Relaxed structures from a DFT study of these cases:
- an O vacancy with added H near the interface of amorphous Al2O3 on β-Ga2O3(-201)
- an O vacancy near the interface of amorphous Al2O3 on β-Ga2O3(-201)

They can include metastable forms and reference structures, such as a clean host or a free molecule. Learned potentials proposed many of the starting structures, and made any amorphous part.

A periodic cell (Al48Ga60HO161, net moment 1 μB), relaxed in HSE06:
270
Lattice="10.5862 0 0 0.3246 10.5813 0 0 0 25.3893" pbc="T T T"
Al 0.46 9.936 0.026
Ga 5.966 8.688 0.112
Ga 3.67 6.66 0.215
Ga 9.87 2.254 0.349
Ga 7.831 0.149 0.419
Ga 1.681 4.236 0.437
O 3.37 4.857 0.801
O 5.442 6.947 0.761
O 7.604 9.079 1.014
O 0.981 2.668 1.066
O 6.202 4.018 1.146
O 0.396 5.517 1.058
O 4.76 9.958 1.091
O 9.588 0.471 1.167
O 6.648 1.438 1.246
O 3.879 1.91 1.228
O 8.388 6.135 1.156
O 2.606 7.696 1.28
O 10.484 8.499 1.308
O 1.841 10.43 1.31
O 8.808 3.388 1.401
Ga 6.447 5.892 2.004
Ga 4.334 3.765 2.07
Ga 2.068 1.605 2.225
Ga 1.033 7.196 2.242
Ga 8.683 8.032 2.181
Ga 3.21 9.281 2.156
Ga 5.06 0.797 2.408
Ga 7.264 2.905 2.469
Ga 9.369 4.952 2.472
Ga 10.836 10.114 2.625
O 2.751 3.221 3.137
O 4.928 5.319 3.099
O 7.108 7.371 3.132
O 3.309 0.391 3.288
O 5.499 2.529 3.32
O 7.658 4.641 3.35
O 9.887 6.721 3.254
O 2.067 6.037 3.42
O 4.282 8.195 3.409
O 1.48 8.838 3.405
O 9.245 9.461 3.441
O 0.612 1.086 3.471
O 6.448 10.263 3.501
O 8.315 1.773 3.595
O 10.512 3.933 3.562
Ga 3.779 6.502 3.943
Ga 5.981 8.542 4.009
Ga 9.998 2.271 4.147
Ga 1.651 4.364 4.056
Ga 7.784 0.11 4.156
Ga 3.192 0.527 5.147
Ga 9.752 6.884 5.128
Ga 5.376 2.651 5.178
Ga 7.555 4.772 5.199
Ga 1.381 8.958 5.245
O 4.89 0.968 5.717
O 9.257 5.212 5.729
O 0.844 7.286 5.744
O 7.066 3.09 5.754
O 3.064 9.443 5.753
O 4.226 3.841 5.939
O 1.488 4.492 5.924
O 6.412 5.973 5.938
O 3.665 6.614 5.854
O 5.866 8.721 5.897
O 7.684 0.264 6
O 2.054 1.715 5.958
O 9.861 2.389 5.998
O 8.615 8.057 5.962
O 10.796 10.164 5.997
Ga 2.665 3.261 6.947
Ga 4.846 5.4 6.915
Ga 1.898 6.238 6.949
Ga 4.1 8.363 6.938
Ga 0.502 1.139 6.979
Ga 8.101 2.031 7.014
Ga 10.279 4.146 6.984
Ga 7.052 7.495 6.951
Ga 9.233 9.591 6.987
Ga 6.253 10.489 6.972
O 9.306 0.78 8.019
O 6.535 1.458 8.016
O 0.904 2.904 7.987
O 8.723 3.571 8.029
O 3.102 5.032 7.975
O 0.347 5.661 8.005
O 5.28 7.143 7.969
O 2.529 7.785 7.957
O 7.461 9.244 8.005
O 4.719 9.903 7.992
O 1.533 0.076 8.237
O 3.689 2.204 8.199
O 5.884 4.358 8.2
O 8.077 6.438 8.233
O 10.261 8.538 8.253
Ga 5.37 2.685 8.715
Ga 3.234 0.516 8.758
Ga 7.571 4.772 8.799
Ga 9.779 6.85 8.788
Ga 1.386 8.964 8.768
Ga 0.778 3.043 9.837
Ga 2.975 5.165 9.835
Ga 5.18 7.269 9.827
Ga 9.214 0.886 9.867
Ga 7.377 9.352 9.859
O 0.311 1.36 10.43
O 2.469 3.489 10.403
O 4.66 5.614 10.433
O 6.866 7.687 10.445
O 9.043 9.809 10.48
O 3.157 0.65 10.636
O 5.249 2.823 10.598
O 1.278 9.089 10.644
O 10.21 4.213 10.665
O 7.463 4.867 10.685
O 1.836 6.337 10.688
O 9.675 6.975 10.67
O 4.04 8.449 10.656
O 6.278 10.562 10.735
O 8.055 2.026 10.759
Ga 6.376 1.649 11.549
Ga 1.374 0.275 11.622
Ga 3.497 2.44 11.646
Ga 4.662 9.986 11.649
Ga 8.669 3.647 11.684
Ga 5.678 4.575 11.697
Ga 0.269 5.75 11.685
Ga 7.9 6.618 11.703
Ga 2.478 7.87 11.666
Ga 10.123 8.704 11.659
O 1.99 1.808 12.648
O 10.715 10.27 12.633
O 4.783 1.196 12.714
O 6.91 3.257 12.736
O 4.123 3.968 12.654
O 6.331 6.072 12.718
O 8.553 8.166 12.674
O 2.891 9.621 12.679
O 9.113 5.406 12.782
O 0.693 7.535 12.803
O 9.693 2.549 12.876
O 1.292 4.674 12.874
O 5.723 8.935 12.877
H 7.675 0.279 12.977
O 3.472 6.855 12.973
Ga 9.253 0.858 13.378
Ga 0.816 2.994 13.398
Ga 2.963 5.156 13.461
Ga 5.17 7.282 13.476
Ga 7.415 9.3 13.464
Al 2.788 9.736 14.446
Al 4.678 1.206 14.522
Al 6.898 3.367 14.54
Al 9.145 5.501 14.601
Al 0.563 7.646 14.614
O 6.339 1.712 14.942
O 4.447 10.155 14.939
O 1.289 0.249 15.149
O 8.551 3.881 15.07
O 0.191 5.979 15.127
O 9.069 0.954 15.189
O 0.738 2.907 15.227
O 5.679 4.509 15.219
O 2.16 8.246 15.175
O 2.884 5.042 15.27
O 8.019 6.682 15.324
O 5.353 7.372 15.325
O 7.278 9.5 15.272
O 3.543 2.303 15.367
O 9.982 8.756 15.419
Al 6.444 6.058 15.918
Al 1.858 1.712 16.01
Al 7.307 0.679 16.142
Al 4.061 3.897 16.113
Al 9.649 2.752 16.224
Al 5.56 9.054 16.179
Al 10.497 10.354 16.195
Al 1.371 5.166 16.456
Al 8.464 8.29 16.457
O 5.631 0.143 17.044
O 7.96 2.282 17.032
Al 2.333 8.323 16.982
O 0.093 1.378 17.126
O 10.492 4.178 17.191
O 3.948 9.057 17.257
O 8.715 10.217 17.259
O 2.664 4.187 17.436
O 6.928 5.256 17.4
O 1.501 6.792 17.351
O 6.756 8.101 17.352
O 2.595 1.039 17.548
O 1.037 9.474 17.459
O 5.097 3.518 17.674
O 9.309 7.189 17.719
Al 4.086 0.147 17.913
Al 6.975 3.405 18.087
Al 1.067 0.442 18.296
Al 8.206 5.942 18.373
Al 3.817 4.118 18.737
Al 0.33 7.411 18.707
Al 7.791 0.52 18.85
Al 10.219 4.104 18.924
O 8.466 4.25 18.971
Al 6.626 8.266 19.127
O 6.631 1.907 19.157
O 10.699 5.741 19.564
O 2.104 7.905 19.618
O 4.368 0.442 19.657
O 4.17 5.565 19.667
O 7.477 6.8 19.729
O 4.918 8.341 19.707
O 7.546 9.622 19.723
O 9.145 0.68 19.901
O 0.463 2.869 19.856
O 10.304 8.582 19.925
O 1.164 0.174 19.959
O 3.48 2.935 20.001
Al 3.606 7.178 20.123
Al 5.217 2.065 20.274
Al 1.934 3.064 20.824
Al 1.231 9.103 20.849
Al 4.412 9.714 20.792
Al 10.526 1.269 20.917
Al 9.064 9.596 20.884
O 5.805 3.716 20.96
Al 5.025 5.295 21.343
Al 0.318 5.813 21.314
Al 7.983 6.49 21.406
O 1.659 4.654 21.668
O 9.232 5.228 21.834
O 4.091 6.86 21.8
O 2.915 9.421 21.759
O 8.649 8.023 21.926
O 10.601 10.232 21.922
O 5.408 1.468 21.963
O 1.561 1.822 21.957
O 0.903 7.315 21.998
O 6.402 6.236 22.077
O 5.545 9.316 22.072
O 9.49 2.202 22.238
O 8.146 10.537 22.324
Al 6.16 0.062 22.746
Al 5.602 3.126 22.758
O 4.281 4.398 22.756
Al 5.48 7.647 22.823
Al 8.882 3.725 22.903
Al 9.259 0.642 23.223
Al 2.644 4.756 23.169
O 7.184 3.688 23.484
Al 3.1 9.409 23.553
Al 1.728 1.718 23.682
Al 0.975 7.369 23.732
Al 8.624 8.293 23.675
O 6.914 7.969 23.979
O 3.047 0.531 24.093
O 2.049 3.407 24.144
O 2.194 6.135 24.202
O 9.862 7.039 24.234
O 4.264 8.163 24.174
O 1.523 8.95 24.255
O 0.232 1.023 24.355
O 5.266 2.409 24.397
O 9.741 4.15 24.403
O 9.415 9.724 24.4
O 6.187 10.494 24.492
O 8.258 1.666 24.671
Al 4.484 0.965 25.141
Al 6.811 2.869 25.145
Al 9.58 5.656 25.294

A periodic cell (Al48Ga60O162), relaxed in r2SCAN:
270
Lattice="10.5862 0 0 0.3246 10.5813 0 0 0 25.3893" pbc="T T T"
Al 0.472 9.922 0.02
Ga 5.981 8.668 0.115
Ga 3.69 6.645 0.208
Ga 9.889 2.243 0.339
Ga 7.84 0.131 0.411
Ga 1.701 4.223 0.436
O 3.389 4.843 0.816
O 5.459 6.929 0.779
O 7.616 9.063 1.029
O 0.995 2.659 1.08
O 0.409 5.503 1.066
O 4.775 9.938 1.097
O 9.603 0.455 1.17
O 3.893 1.897 1.232
O 6.217 4.005 1.154
O 8.399 6.121 1.157
O 6.663 1.419 1.258
O 2.622 7.678 1.277
O 10.5 8.478 1.303
O 1.861 10.415 1.307
O 8.824 3.372 1.403
Ga 6.468 5.87 2.014
Ga 4.353 3.747 2.08
Ga 2.09 1.587 2.223
Ga 1.052 7.172 2.239
Ga 8.703 8.01 2.178
Ga 3.226 9.261 2.16
Ga 5.082 0.777 2.412
Ga 7.283 2.882 2.476
Ga 9.395 4.932 2.472
Ga 10.855 10.097 2.622
O 4.952 5.294 3.123
O 7.134 7.345 3.15
O 2.777 3.195 3.158
O 3.33 0.37 3.291
O 5.518 2.51 3.329
O 9.908 6.701 3.253
O 7.68 4.623 3.353
O 2.087 6.015 3.421
O 4.301 8.172 3.41
O 1.502 8.818 3.401
O 9.272 9.431 3.449
O 0.642 1.062 3.481
O 6.469 10.239 3.503
O 8.341 1.749 3.592
O 10.536 3.914 3.563
Ga 3.798 6.481 3.952
Ga 6.001 8.519 4.01
Ga 10.024 2.249 4.144
Ga 1.674 4.343 4.066
Ga 7.808 0.085 4.151
Ga 3.207 0.51 5.149
Ga 9.768 6.872 5.126
Ga 5.392 2.636 5.188
Ga 7.574 4.757 5.202
Ga 1.396 8.943 5.243
O 4.91 0.946 5.71
O 7.09 3.069 5.744
O 9.28 5.195 5.72
O 0.865 7.266 5.733
O 3.083 9.42 5.743
O 4.237 3.831 5.933
O 1.508 4.476 5.929
O 6.423 5.952 5.937
O 3.681 6.593 5.859
O 8.622 8.045 5.941
O 5.877 8.697 5.893
O 7.701 0.247 5.991
O 2.076 1.706 5.957
O 9.886 2.378 5.992
O 10.807 10.156 5.974
Ga 4.868 5.37 6.938
Ga 1.915 6.221 6.949
Ga 4.115 8.339 6.934
Ga 0.519 1.123 6.981
Ga 8.121 2.016 7.007
Ga 2.695 3.241 6.97
Ga 10.305 4.132 6.98
Ga 7.068 7.478 6.954
Ga 9.248 9.577 6.982
Ga 6.27 10.471 6.967
O 2.543 7.767 7.949
O 9.332 0.766 7.998
O 6.562 1.432 7.999
O 0.934 2.89 7.988
O 8.747 3.56 8.007
O 3.122 5.012 7.979
O 0.366 5.648 7.998
O 5.293 7.113 7.968
O 7.475 9.218 7.984
O 4.732 9.878 7.973
O 1.559 0.052 8.208
O 3.74 2.178 8.199
O 5.909 4.308 8.202
O 8.101 6.411 8.206
O 10.287 8.511 8.211
Ga 3.256 0.494 8.755
Ga 5.42 2.634 8.784
Ga 7.592 4.75 8.797
Ga 9.794 6.836 8.786
Ga 1.399 8.949 8.766
Ga 0.803 3.035 9.847
Ga 2.995 5.143 9.849
Ga 5.186 7.244 9.836
Ga 7.362 9.354 9.847
Ga 9.21 0.902 9.855
O 0.322 1.348 10.399
O 2.506 3.459 10.395
O 4.687 5.577 10.425
O 6.877 7.675 10.414
O 9.054 9.798 10.407
O 3.135 0.629 10.615
O 8.051 2.106 10.619
O 5.309 2.764 10.646
O 10.228 4.232 10.617
O 1.84 6.332 10.647
O 4.018 8.433 10.602
O 1.27 9.082 10.624
O 6.199 10.565 10.596
O 7.485 4.885 10.663
O 9.681 6.981 10.651
Ga 1.368 0.271 11.619
Ga 6.496 1.519 11.635
Ga 8.681 3.649 11.648
Ga 2.469 7.864 11.65
Ga 4.655 9.975 11.614
Ga 3.546 2.402 11.653
Ga 5.713 4.521 11.7
Ga 0.273 5.757 11.673
Ga 7.904 6.622 11.701
Ga 10.099 8.727 11.656
O 2 1.8 12.63
O 10.72 10.277 12.621
O 4.746 1.162 12.701
O 6.943 3.288 12.725
O 4.142 3.948 12.657
O 6.337 6.058 12.697
O 8.541 8.166 12.657
O 2.89 9.601 12.656
O 7.533 0.439 12.825
O 9.727 2.573 12.823
O 1.312 4.672 12.841
O 9.132 5.406 12.761
O 0.699 7.526 12.772
O 5.695 8.904 12.82
O 3.475 6.838 12.936
Ga 9.232 0.893 13.34
Ga 0.836 2.994 13.382
Ga 2.98 5.143 13.447
Ga 7.379 9.344 13.405
Ga 5.173 7.264 13.455
Al 2.804 9.725 14.426
Al 4.68 1.201 14.506
Al 6.898 3.371 14.523
Al 9.151 5.485 14.585
Al 0.575 7.633 14.587
O 4.463 10.143 14.929
O 6.308 1.75 14.986
O 1.308 0.24 15.134
O 8.556 3.864 15.064
O 0.201 5.965 15.103
O 2.178 8.227 15.147
O 9.098 0.975 15.176
O 0.752 2.913 15.211
O 5.678 4.521 15.197
O 7.276 9.483 15.245
O 3.538 2.3 15.344
O 2.894 5.042 15.256
O 8.025 6.669 15.304
O 5.346 7.365 15.301
O 9.999 8.747 15.386
Al 6.445 6.061 15.91
Al 1.869 1.709 16.001
Al 7.317 0.666 16.104
Al 4.076 3.888 16.087
Al 9.652 2.724 16.203
Al 5.574 9.045 16.154
Al 10.512 10.347 16.163
Al 1.37 5.146 16.434
Al 8.473 8.285 16.415
O 5.656 0.121 17.05
Al 2.353 8.301 16.953
O 0.12 1.367 17.115
O 7.983 2.246 17.056
O 10.487 4.167 17.176
O 3.962 9.039 17.248
O 8.735 10.192 17.224
O 1.517 6.773 17.334
O 6.76 8.07 17.327
O 2.658 4.158 17.419
O 6.941 5.237 17.383
O 1.052 9.448 17.442
O 2.618 1.027 17.538
O 5.104 3.502 17.654
O 9.322 7.18 17.692
Al 4.105 0.132 17.907
Al 6.984 3.391 18.08
Al 1.089 0.418 18.277
Al 8.221 5.93 18.352
Al 3.819 4.099 18.713
Al 0.339 7.408 18.679
Al 7.804 0.526 18.807
Al 10.227 4.09 18.909
O 8.473 4.24 18.976
Al 6.636 8.257 19.101
O 6.633 1.9 19.159
O 10.715 5.732 19.547
O 2.112 7.891 19.616
O 4.378 0.427 19.658
O 4.183 5.545 19.651
O 7.491 6.792 19.711
O 4.933 8.324 19.703
O 7.553 9.62 19.696
O 1.176 0.158 19.947
O 9.152 0.675 19.88
O 0.474 2.858 19.851
O 10.309 8.57 19.913
O 3.497 2.922 19.993
Al 3.617 7.159 20.104
Al 5.224 2.049 20.272
Al 1.949 3.051 20.813
Al 1.24 9.089 20.841
Al 4.421 9.696 20.788
Al 10.536 1.26 20.894
Al 9.064 9.59 20.856
O 5.824 3.702 20.964
Al 5.039 5.281 21.331
Al 0.337 5.805 21.296
Al 7.996 6.481 21.385
O 1.675 4.642 21.664
O 9.251 5.223 21.829
O 4.096 6.845 21.792
O 2.923 9.411 21.762
O 1.582 1.807 21.949
O 8.652 8.018 21.917
O 10.609 10.225 21.913
O 5.404 1.458 21.971
O 0.914 7.308 21.994
O 6.418 6.223 22.067
O 5.553 9.299 22.078
O 9.505 2.195 22.23
O 8.152 10.536 22.311
Al 6.168 0.052 22.74
Al 5.618 3.119 22.758
O 4.3 4.393 22.761
Al 5.492 7.625 22.818
Al 8.901 3.722 22.89
Al 9.27 0.63 23.207
Al 2.658 4.742 23.165
O 7.203 3.688 23.486
Al 3.112 9.393 23.551
Al 1.748 1.702 23.673
Al 0.987 7.353 23.727
Al 8.635 8.274 23.667
O 6.926 7.945 23.986
O 3.065 0.514 24.097
O 2.072 3.389 24.147
O 2.201 6.115 24.21
O 9.874 7.024 24.234
O 4.276 8.14 24.182
O 1.535 8.935 24.256
O 0.247 1.01 24.353
O 5.282 2.402 24.405
O 9.764 4.129 24.403
O 9.422 9.711 24.396
O 6.21 10.481 24.497
O 8.269 1.656 24.672
Al 4.5 0.955 25.14
Al 6.832 2.866 25.142
Al 9.593 5.641 25.292

A periodic cell (Al48Ga60HO162, charge +1), relaxed in r2SCAN:
271
Lattice="10.5862 0 0 0.3246 10.5813 0 0 0 25.3893" pbc="T T T"
Al 0.457 9.936 0.025
Ga 5.967 8.679 0.122
Ga 3.674 6.659 0.21
Ga 9.875 2.258 0.342
Ga 7.825 0.141 0.417
Ga 1.684 4.239 0.433
O 3.371 4.858 0.828
O 5.441 6.944 0.792
O 7.596 9.078 1.046
O 0.978 2.678 1.092
O 0.391 5.517 1.077
O 4.76 9.949 1.107
O 9.587 0.469 1.182
O 3.877 1.91 1.237
O 6.203 4.018 1.16
O 8.381 6.132 1.168
O 6.648 1.428 1.271
O 2.608 7.688 1.288
O 10.482 8.491 1.317
O 1.844 10.429 1.315
O 8.814 3.381 1.42
Ga 6.452 5.882 2.017
Ga 4.337 3.76 2.079
Ga 2.073 1.601 2.222
Ga 1.034 7.182 2.237
Ga 8.686 8.023 2.185
Ga 3.21 9.275 2.157
Ga 5.068 0.788 2.408
Ga 7.267 2.894 2.476
Ga 9.378 4.942 2.476
Ga 10.838 10.111 2.627
O 4.937 5.305 3.133
O 2.766 3.203 3.172
O 7.119 7.356 3.164
O 3.313 0.384 3.293
O 5.501 2.524 3.331
O 9.891 6.711 3.261
O 7.663 4.629 3.367
O 2.064 6.035 3.436
O 4.278 8.194 3.429
O 1.486 8.832 3.411
O 0.627 1.074 3.495
O 9.256 9.446 3.466
O 6.444 10.261 3.527
O 8.314 1.772 3.617
O 10.514 3.933 3.584
Ga 3.78 6.496 3.945
Ga 5.983 8.535 4.006
Ga 10.005 2.263 4.145
Ga 1.657 4.356 4.059
Ga 7.79 0.103 4.152
Ga 3.178 0.53 5.138
Ga 9.754 6.878 5.123
Ga 5.365 2.656 5.177
Ga 7.556 4.758 5.209
Ga 1.381 8.957 5.244
O 4.873 0.975 5.725
O 9.253 5.212 5.746
O 7.051 3.082 5.787
O 0.84 7.289 5.757
O 3.059 9.45 5.775
O 4.221 3.85 5.942
O 1.488 4.494 5.931
O 6.408 5.965 5.942
O 3.664 6.619 5.865
O 8.607 8.055 5.941
O 5.859 8.721 5.905
O 7.669 0.265 6.007
O 2.052 1.717 5.967
O 9.856 2.389 6.001
O 10.786 10.168 5.983
Ga 4.845 5.399 6.925
Ga 1.902 6.238 6.947
Ga 7.059 7.48 6.941
Ga 4.097 8.361 6.945
Ga 6.242 10.478 6.931
Ga 0.487 1.142 6.973
Ga 8.089 2.02 7.029
Ga 2.665 3.266 6.952
Ga 10.282 4.139 6.981
Ga 9.238 9.581 6.97
O 9.294 0.776 8.014
O 0.91 2.901 7.989
O 8.723 3.564 8.029
O 3.111 5.035 7.98
O 0.362 5.646 8.009
O 5.283 7.145 7.977
O 2.531 7.784 7.968
O 7.473 9.216 7.979
O 4.726 9.917 8.009
O 6.502 1.419 8.061
O 1.508 0.069 8.22
O 3.698 2.216 8.204
O 5.893 4.36 8.21
O 8.09 6.436 8.23
O 10.259 8.521 8.233
Ga 3.195 0.529 8.724
Ga 5.374 2.706 8.755
Ga 7.584 4.77 8.811
Ga 9.8 6.829 8.794
Ga 1.375 8.956 8.776
H 5.695 0.358 9.664
Ga 0.795 3.056 9.841
Ga 2.98 5.165 9.842
Ga 5.168 7.261 9.838
Ga 7.516 9.203 9.815
Ga 9.203 0.926 9.866
O 0.319 1.368 10.406
O 2.498 3.478 10.39
O 4.674 5.592 10.43
O 6.869 7.644 10.444
O 9.094 9.809 10.438
O 6.27 10.523 10.506
O 3.17 0.638 10.604
O 8.046 2.12 10.649
O 5.307 2.74 10.637
O 10.225 4.254 10.618
O 1.829 6.35 10.649
O 4.018 8.451 10.626
O 1.276 9.099 10.64
O 7.473 4.884 10.683
O 9.676 6.994 10.663
Ga 1.347 0.29 11.628
Ga 3.539 2.423 11.634
Ga 6.52 1.634 11.742
Ga 8.7 3.671 11.656
Ga 5.703 4.56 11.709
Ga 0.277 5.767 11.685
Ga 7.913 6.615 11.739
Ga 2.46 7.865 11.659
Ga 10.119 8.728 11.694
Ga 4.577 9.978 11.684
O 2.01 1.81 12.622
O 10.721 10.291 12.64
O 4.773 1.143 12.681
O 4.145 3.952 12.652
O 6.333 6.075 12.715
O 8.54 8.178 12.664
O 2.876 9.62 12.675
O 7.534 0.434 12.796
O 9.733 2.581 12.824
O 6.933 3.31 12.751
O 1.322 4.677 12.837
O 9.133 5.412 12.773
O 0.703 7.535 12.79
O 5.717 8.926 12.779
O 3.479 6.849 12.935
Ga 9.228 0.906 13.354
Ga 0.843 3.002 13.393
Ga 7.387 9.352 13.431
Ga 2.985 5.152 13.459
Ga 5.172 7.293 13.459
Al 4.675 1.208 14.514
Al 2.789 9.739 14.454
Al 6.894 3.394 14.564
Al 9.147 5.502 14.606
Al 0.572 7.644 14.617
O 4.46 10.147 14.909
O 6.305 1.758 14.97
O 1.298 0.265 15.138
O 8.558 3.881 15.064
O 0.199 5.973 15.108
O 9.082 0.983 15.181
O 0.748 2.931 15.217
O 5.67 4.543 15.209
O 2.172 8.24 15.166
O 3.534 2.312 15.339
O 2.892 5.054 15.262
O 8.016 6.688 15.307
O 5.343 7.393 15.297
O 7.266 9.501 15.255
O 9.988 8.761 15.396
Al 6.437 6.089 15.928
Al 1.86 1.728 16.015
Al 7.304 0.689 16.122
Al 4.069 3.899 16.1
Al 9.644 2.746 16.216
Al 5.562 9.064 16.168
Al 10.499 10.363 16.179
Al 1.363 5.156 16.448
Al 8.465 8.299 16.436
O 5.635 0.145 17.04
O 7.961 2.279 17.035
Al 2.341 8.316 16.982
O 0.106 1.387 17.119
O 10.478 4.181 17.184
O 3.951 9.062 17.248
O 8.718 10.211 17.237
O 1.501 6.784 17.339
O 6.744 8.082 17.332
O 2.65 4.164 17.421
O 6.935 5.252 17.391
O 1.042 9.474 17.446
O 2.606 1.047 17.546
O 5.095 3.512 17.66
O 9.31 7.189 17.702
Al 4.093 0.151 17.919
Al 6.974 3.402 18.092
Al 1.075 0.441 18.291
Al 8.216 5.934 18.368
Al 3.808 4.106 18.723
Al 0.326 7.409 18.697
Al 7.79 0.52 18.835
Al 10.218 4.093 18.92
O 8.464 4.242 18.982
Al 6.621 8.256 19.115
O 6.625 1.902 19.158
O 10.699 5.737 19.556
O 2.101 7.901 19.61
O 4.371 0.434 19.666
O 4.169 5.554 19.656
O 7.48 6.795 19.722
O 4.917 8.331 19.708
O 7.54 9.617 19.709
O 9.144 0.678 19.893
O 0.467 2.859 19.852
O 10.298 8.576 19.922
O 1.167 0.165 19.957
O 3.486 2.926 19.997
Al 3.602 7.166 20.114
Al 5.217 2.056 20.279
Al 1.94 3.056 20.82
Al 1.229 9.097 20.849
Al 4.409 9.704 20.796
Al 10.527 1.265 20.908
Al 9.055 9.59 20.874
O 5.814 3.71 20.963
Al 5.028 5.289 21.336
Al 0.324 5.81 21.307
Al 7.984 6.485 21.398
O 1.662 4.647 21.668
O 9.24 5.228 21.84
O 4.082 6.851 21.8
O 2.91 9.415 21.767
O 8.642 8.022 21.928
O 10.598 10.229 21.924
O 5.397 1.465 21.976
O 1.569 1.813 21.956
O 0.905 7.315 21.998
O 6.404 6.23 22.077
O 5.539 9.306 22.087
O 9.494 2.202 22.239
O 8.14 10.538 22.321
Al 6.156 0.058 22.748
Al 5.606 3.127 22.76
O 4.287 4.398 22.762
Al 5.478 7.631 22.827
Al 8.889 3.728 22.899
Al 9.257 0.639 23.215
Al 2.647 4.75 23.169
O 7.19 3.698 23.491
Al 3.097 9.4 23.557
Al 1.734 1.711 23.679
Al 0.973 7.362 23.732
Al 8.621 8.284 23.676
O 6.913 7.954 23.997
O 3.05 0.521 24.104
O 2.059 3.398 24.153
O 2.185 6.12 24.219
O 9.861 7.034 24.243
O 4.261 8.146 24.191
O 1.52 8.943 24.266
O 0.233 1.022 24.363
O 5.268 2.413 24.409
O 9.749 4.135 24.418
O 9.405 9.722 24.409
O 6.196 10.491 24.506
O 8.253 1.669 24.683
Al 4.484 0.968 25.14
Al 6.816 2.879 25.142
Al 9.575 5.652 25.299
